Computed properties of ScNi4Al (Cmmm)

ScNi4Al was derived from ScNi4Ga (Cmmm; itself a constructed crystal) by replacing Ga by Al.

How was it computed?
Structure relaxed by r2SCAN in our DFT code. Relaxed separately: the hybrid HSE06 (our DFT code) and PBEsol (our DFT code).

Computing times, on virtual CPUs of a shared AMD EPYC server
Method | k-points | One run
r2SCAN (our DFT code) | 9×9×9 | 57 s on 1 CPU
PBEsol (our DFT code) | 9×9×9 | 28 s on 1 CPU
r2SCAN+rVV10 (VASP) | 9×9×9 | not given
HSE03 (our DFT code) | 7×7×7 | 51 s on 4 CPUs
HSE06 (our DFT code) | 7×7×7 | 36 s on 4 CPUs
RPA@r2SCAN (VASP) | n/a | not given
One run is the wall time to compute the 6-atom cell from scratch, at fixed geometry with those k-points, plus any analysis of its bands, orbitals and charges, which differs between methods. The RPA's time for a cell covers about twenty starts of its program, on the primitive cell and several k-meshes, which count as one run.

The properties listed below are for a state with no moment on Ni. HSE06 tends to make a metal's bands too wide and its moments too large, so a GGA is often nearer to measurement. The density of states is a broadened average over interpolated bands, and can be 20% or more from the value at the Fermi level itself.

Where are the atoms?
The crystal is orthorhombic (Cmmm). Its primitive cell in JSON:
{"lattice_angstrom": [[2.402, -4.0816, 0.0], [2.402, 4.0816, 0.0], [0.0, 0.0, 3.9769]], "species": ["Sc", "Ni", "Ni", "Ni", "Ni", "Al"], "fractional": [[0.0, 0.0, 0.0], [0.0, 0.5, 0.5], [0.5, 0.0, 0.5], [0.6704, 0.3296, 0.0], [0.3296, 0.6704, 0.0], [0.5, 0.5, 0.5]]}

What does the calculation predict?
Property | Method and value
Formation energy (eV/atom) | r2SCAN gives −0.479, HSE06 gives −0.462, PBEsol gives −0.498
Volume per atom (Å³) | r2SCAN gives 13.00, HSE06 gives 13.02, PBEsol gives 12.87
Bulk modulus (GPa) | HSE06 gives 157, PBEsol gives 165
Density of states at E_F (states/eV per atom) | r2SCAN gives 0.56, HSE06 gives 0.33, PBEsol gives 0.58
Shear modulus (GPa) | HSE06 gives 74, PBEsol gives 81
Debye temperature from elasticity (K) | HSE06 gives 475, PBEsol gives 495

It has no band gap in r2SCAN, and the states at the Fermi level are mainly Ni d. It has none in HSE03 or HSE06 either.

What is known of its stability?
At 0 K, r2SCAN finds no imaginary vibration at the zone centre. The RPA's numerical error is about 5 meV per atom in a crystal with a clear gap and 15 in one without, or at times three times that, so it doesn't resolve smaller differences. Its formation energies count from magnetic elements whose own energies can be 0.1 to 0.2 eV per atom off. In RPA@r2SCAN (VASP), at the r2SCAN geometry, this crystal's formation energy from the elements is −0.454 eV/atom.